Relaxed surfaces of HfIrSb (F-43m)

Miller indices refer to the conventional cell with roughly a = 6.3 Å. A slab's termination, or an adsorbate's site, needn't be the most stable one. Unless it was free, the lattice is the bulk crystal's, which may come from another functional.

A (110) slab (10 Hf, 10 Ir and 10 Sb atoms), relaxed in r2SCAN+rVV10 with the first 6 atoms held:
30
Lattice="4.4403 0 0 0 6.2795 0 0 0 34.9814" pbc="T T F"
Hf 0 0 16.381
Ir 2.22 1.57 16.381
Sb 0 3.14 16.381
Sb 2.22 0 18.601
Hf 2.22 3.14 18.601
Ir 0 4.71 18.601
Sb 0 3.278 7.284
Hf 0 0.053 7.598
Ir 2.22 1.559 7.672
Hf 2.22 3.125 9.671
Ir 0 4.754 9.734
Sb 2.22 6.25 9.751
Hf 0 0.005 11.947
Ir 2.22 1.566 11.944
Sb 0 3.14 11.93
Hf 2.22 3.139 14.156
Ir 0 4.71 14.164
Sb 2.22 6.277 14.163
Ir 2.22 1.57 20.818
Sb 0 3.137 20.819
Hf 0 6.279 20.825
Hf 2.22 3.145 23.034
Ir 0 4.706 23.038
Sb 2.22 0 23.052
Ir 2.22 1.614 25.248
Sb 0 3.11 25.23
Hf 0 6.264 25.311
Ir 0 4.699 27.31
Hf 2.22 3.193 27.384
Sb 2.22 0.138 27.697
